Relaxed surfaces of NbTcO4 (Pbcn)

Miller indices refer to the conventional cell with roughly a = 4.9 Å, b = 11.1 Å, c = 4.8 Å. A slab's termination, or an adsorbate's site, needn't be the most stable one. Unless it was free, the lattice is the bulk crystal's, which may come from another functional.

A (001) slab (12 Nb, 48 O and 12 Tc atoms), relaxed in r2SCAN:
72
Lattice="4.8831 0 0 0 11.1503 0 0 0 28.5239" pbc="T T F"
O 2.028 2.097 7.128
O 0.414 7.672 7.128
O 1.341 4.928 7.537
O 1.101 10.503 7.537
Nb 2.347 3.587 8.275
Nb 0.094 9.162 8.275
Tc 2.332 0.648 8.37
Tc 0.109 6.224 8.37
O 3.773 4.818 8.93
O 3.551 10.393 8.93
O 3.649 2.07 9.099
O 3.675 7.645 9.099
O 1.191 3.491 9.762
O 1.251 9.066 9.762
O 1.118 0.742 9.859
O 1.323 6.317 9.859
Nb 4.788 2.152 10.656
Tc 0.024 4.952 10.669
Nb 2.537 7.727 10.656
Tc 2.418 10.527 10.669
O 3.642 0.775 11.475
O 3.655 3.571 11.532
O 3.683 6.35 11.475
O 3.67 9.146 11.532
O 1.238 2.029 12.167
O 1.204 7.604 12.167
O 1.24 4.783 12.25
O 1.201 10.358 12.25
Tc 2.424 0.598 13.077
Nb 2.419 3.384 13.06
Tc 0.018 6.173 13.077
Nb 0.022 8.959 13.06
O 3.638 2.011 13.936
O 3.654 4.787 13.875
O 3.686 7.587 13.936
O 3.67 10.362 13.875
O 1.213 0.788 14.649
O 1.197 3.564 14.588
O 1.229 6.363 14.649
O 1.245 9.139 14.588
Tc 4.865 4.977 15.447
Tc 2.459 10.552 15.447
Nb 4.861 2.191 15.464
Nb 2.464 7.766 15.464
O 3.682 0.793 16.273
O 3.643 6.368 16.273
O 3.68 3.546 16.357
O 3.645 9.121 16.357
O 1.214 2.004 16.992
O 1.201 4.801 17.048
O 1.228 7.58 16.992
O 1.241 10.376 17.048
Tc 2.465 0.624 17.854
Nb 2.346 3.423 17.868
Tc 4.859 6.199 17.854
Nb 0.095 8.999 17.868
O 3.56 4.833 18.665
O 3.765 10.408 18.665
O 3.632 2.084 18.762
O 3.693 7.66 18.762
O 1.208 3.505 19.425
O 1.234 9.08 19.425
O 1.332 0.757 19.594
O 1.11 6.333 19.594
Nb 4.789 1.989 20.249
Tc 4.774 4.927 20.154
Nb 2.536 7.564 20.249
Tc 2.551 10.502 20.154
O 3.783 0.648 20.987
O 3.542 6.223 20.987
O 4.47 3.478 21.396
O 2.855 9.053 21.396

A (130) slab (16 Nb, 64 O and 16 Tc atoms), relaxed in r2SCAN:
96
Lattice="4.792 0 0 0 18.4102 0 0 0 26.3992" pbc="T T F"
O 4.555 3.977 7.349
O 2.633 13.182 7.349
O 0.415 6.569 7.915
O 1.981 15.774 7.915
O 2.565 0.131 8.085
O 4.623 9.336 8.085
Tc 1.182 4.748 8.318
Tc 1.214 13.953 8.318
O 2.019 2.912 8.579
Nb 3.902 7.599 8.648
O 0.377 12.117 8.579
Nb 3.286 16.805 8.648
O 2.821 5.879 8.669
O 4.367 15.084 8.669
Nb 1.283 1.109 9.149
Tc 3.654 4.041 9.095
Nb 1.113 10.314 9.149
Tc 3.534 13.247 9.095
O 2.209 8.64 9.301
O 0.187 17.845 9.301
O 4.461 2.204 9.625
O 2.727 11.41 9.625
O 0.405 4.914 10.088
O 1.991 14.119 10.088
O 4.524 7.658 10.401
O 2.664 16.863 10.401
O 2.039 1.204 10.883
O 0.357 10.409 10.883
O 2.73 4.016 11
O 4.458 13.221 11
Tc 1.341 8.613 11.211
Tc 1.055 17.818 11.211
O 2.111 6.775 11.536
O 0.285 15.98 11.536
Nb 3.667 2.3 11.555
Nb 3.521 11.505 11.555
O 4.327 0.5 11.896
O 2.861 9.705 11.896
Nb 1.318 5.005 11.953
Nb 1.078 14.21 11.953
O 0.376 3.225 12.31
Tc 3.638 7.855 12.253
O 2.02 12.43 12.31
Tc 3.55 17.06 12.253
O 4.561 6.061 12.633
O 2.627 15.266 12.633
O 0.461 8.753 13.094
O 1.935 17.958 13.094
O 2.857 2.488 13.305
O 4.331 11.693 13.305
O 2.165 5.18 13.766
O 0.231 14.385 13.766
Tc 1.242 3.386 14.147
O 2.772 8.016 14.089
Tc 1.154 12.591 14.147
O 4.416 17.221 14.089
Nb 3.714 6.236 14.446
Nb 3.474 15.441 14.446
O 0.465 1.536 14.504
O 1.931 10.741 14.504
Nb 1.271 8.941 14.844
Nb 1.125 18.146 14.844
O 4.507 4.466 14.863
O 2.681 13.671 14.863
Tc 3.737 2.628 15.188
Tc 3.451 11.833 15.188
O 0.334 7.225 15.399
O 2.062 16.43 15.399
O 2.753 0.832 15.516
O 4.435 10.037 15.516
O 2.128 3.583 15.998
O 0.268 12.788 15.998
O 2.801 6.327 16.311
O 4.387 15.532 16.311
O 2.065 9.036 16.774
O 0.331 18.241 16.774
O 4.605 2.601 17.098
O 2.583 11.806 17.098
Nb 3.509 0.926 17.25
Tc 1.258 7.199 17.304
Nb 3.679 10.131 17.25
Tc 1.138 16.404 17.304
O 0.425 5.362 17.73
O 1.971 14.567 17.73
Nb 1.506 3.641 17.751
O 4.415 8.329 17.82
Nb 0.89 12.846 17.751
O 2.773 17.534 17.82
Tc 3.578 6.493 18.081
Tc 3.61 15.698 18.081
O 2.227 1.905 18.314
O 0.169 11.11 18.314
O 2.811 4.672 18.484
O 4.377 13.877 18.484
O 2.159 7.264 19.05
O 0.237 16.469 19.05

A (111) slab (16 Nb, 64 O and 16 Tc atoms), relaxed in r2SCAN:
96
Lattice="6.8417 0 0 3.3564 11.6631 0 0 0 27.842" pbc="T T F"
O 5.964 1.003 7.614
O 2.856 4.071 7.746
O 7.609 8.409 7.793
O 5.716 3.864 8.197
O 4.541 11.134 8.249
O 2.799 6.648 8.395
Tc 4.215 5.169 8.515
Tc 9.355 10.91 8.476
O 5.762 6.521 8.598
O 7.375 11.07 8.554
Nb 2.472 0.54 8.933
O 1.319 2.161 8.921
Nb 7.736 6.867 8.861
Nb 5.968 2.268 8.98
O 3.991 2.051 9.258
Nb 4.286 7.743 9.338
O 2.925 9.185 9.286
Tc 2.646 3.614 9.572
Tc 7.716 9.306 9.598
O 8.031 4.955 9.758
O 5.737 9.011 9.782
O 6.275 0.234 10.112
O 4.131 4.712 10.413
O 7.985 7.542 10.639
O 2.452 0.097 10.756
O 6.351 2.895 10.907
O 4.144 7.329 11.127
O 8.011 10.225 11.418
O 2.418 2.771 11.475
Tc 7.775 4.176 11.588
Tc 6.044 9.913 11.635
O 6.316 5.613 11.837
O 4.068 10.039 11.906
Nb 9.484 11.486 11.983
O 2.406 5.465 12.232
Nb 4.382 5.577 12.232
O 4.653 1.185 12.253
Nb 2.71 1.201 12.515
Nb 7.782 6.808 12.573
O 6.38 8.206 12.646
O 0.756 1.041 12.68
Tc 6.136 2.483 12.845
Tc 4.386 8.32 12.944
O 4.662 3.884 13.109
O 2.396 8.074 13.128
O 6.28 10.962 13.404
O 7.598 3.706 13.567
O 9.314 10.781 13.878
O 4.627 6.527 13.964
O 2.987 1.939 14.275
O 7.661 6.346 14.438
O 5.922 1.762 14.733
O 4.704 9.234 14.714
Tc 2.714 8.988 14.898
Tc 4.448 3.162 14.997
O 2.987 4.604 15.162
O 7.561 9.103 15.196
Nb 7.874 4.444 15.327
Nb 6.159 10.5 15.269
Nb 6.202 0.068 15.61
O 1.337 0.18 15.61
O 5.932 4.461 15.589
Nb 4.457 5.823 15.859
O 3.031 7.27 15.936
O 4.269 0.032 16.005
Tc 7.897 7.395 16.207
Tc 2.81 1.469 16.254
O 1.325 2.874 16.367
O 5.93 7.083 16.424
O 2.956 9.979 16.715
O 4.233 2.751 16.935
O 8.133 5.548 17.086
O 5.956 9.767 17.203
O 6.454 0.934 17.429
O 4.309 5.411 17.73
O 2.554 0.69 18.084
O 8.204 8.297 18.06
Tc 6.225 8.003 18.244
Tc 1.097 2.032 18.27
Nb 2.813 9.566 18.504
O 6.594 3.594 18.584
O 4.174 8.124 18.556
Nb 4.617 3.377 18.862
O 2.423 3.484 18.921
Nb 8.112 5.106 18.909
Nb 6.205 10.442 18.981
O 8.179 10.787 19.244
Tc 6.37 0.477 19.327
O 6.566 6.238 19.288
Tc 4.586 6.398 19.366
O 4.301 10.66 19.447
O 4.868 1.781 19.645
O 2.558 6.174 19.593
O 6.332 8.9 20.049
O 0.887 1.574 20.096
O 4.621 4.642 20.228

A (101) slab (12 Nb, 48 O and 12 Tc atoms), relaxed in r2SCAN:
72
Lattice="6.8417 0 0 0 11.1503 0 0 0 26.2616" pbc="T T F"
O 5.849 1.949 7.41
O 1.113 3.456 8.494
O 1.11 6.225 8.516
O 1.158 0.769 8.622
O 3.926 3.529 8.658
Tc 5.971 0.735 8.904
Nb 5.952 3.192 8.871
Tc 2.468 4.992 8.899
O 3.953 0.783 9.003
Nb 2.444 1.981 9.022
O 3.982 6.264 9.063
O 4.295 9.097 9.275
O 6.438 7.668 10.225
O 6.309 4.727 10.262
Nb 4.393 7.535 10.275
O 6.41 10.424 10.251
O 6.27 2.048 10.405
Tc 0.913 6.101 10.419
Tc 4.364 10.607 10.545
O 2.291 7.701 10.567
O 2.373 10.368 10.729
O 2.442 4.808 10.83
Nb 0.911 9.103 10.761
O 2.438 2.097 10.885
O 4.624 9.128 11.905
O 4.673 0.785 12.029
O 4.664 6.365 11.969
O 4.613 3.504 12.057
Tc 2.694 0.563 12.258
Nb 2.689 3.649 12.316
Tc 6.081 4.939 12.276
Nb 6.094 2.179 12.459
O 0.741 3.52 12.518
O 0.757 6.327 12.475
O 0.722 0.799 12.551
O 0.776 9.095 12.599
O 2.967 2.055 13.662
O 3.002 7.631 13.743
O 3.021 10.352 13.71
O 2.986 4.823 13.787
Nb 4.491 8.971 13.802
Nb 1.054 7.502 13.946
Tc 4.503 6.211 13.985
Tc 1.049 10.588 14.004
O 5.972 7.646 14.204
O 5.912 10.365 14.233
O 5.921 4.785 14.293
O 5.961 2.023 14.356
O 1.301 6.342 15.432
O 1.305 9.053 15.377
O 1.37 0.782 15.533
Nb 2.832 2.048 15.501
Tc 6.221 0.543 15.717
O 1.452 3.45 15.695
Tc 2.83 5.05 15.843
O 4.314 9.103 15.857
O 4.174 0.727 16.011
O 4.147 3.483 16.037
Nb 6.192 3.616 15.986
O 4.276 6.424 16
O 6.29 2.053 16.986
O 6.602 4.886 17.199
Nb 1.299 9.169 17.24
O 6.632 10.368 17.258
Tc 1.275 6.159 17.363
Nb 4.633 7.958 17.391
Tc 4.613 10.415 17.358
O 6.659 7.621 17.604
O 2.585 10.381 17.64
O 2.633 4.925 17.745
O 2.63 7.694 17.768
O 4.736 9.201 18.851
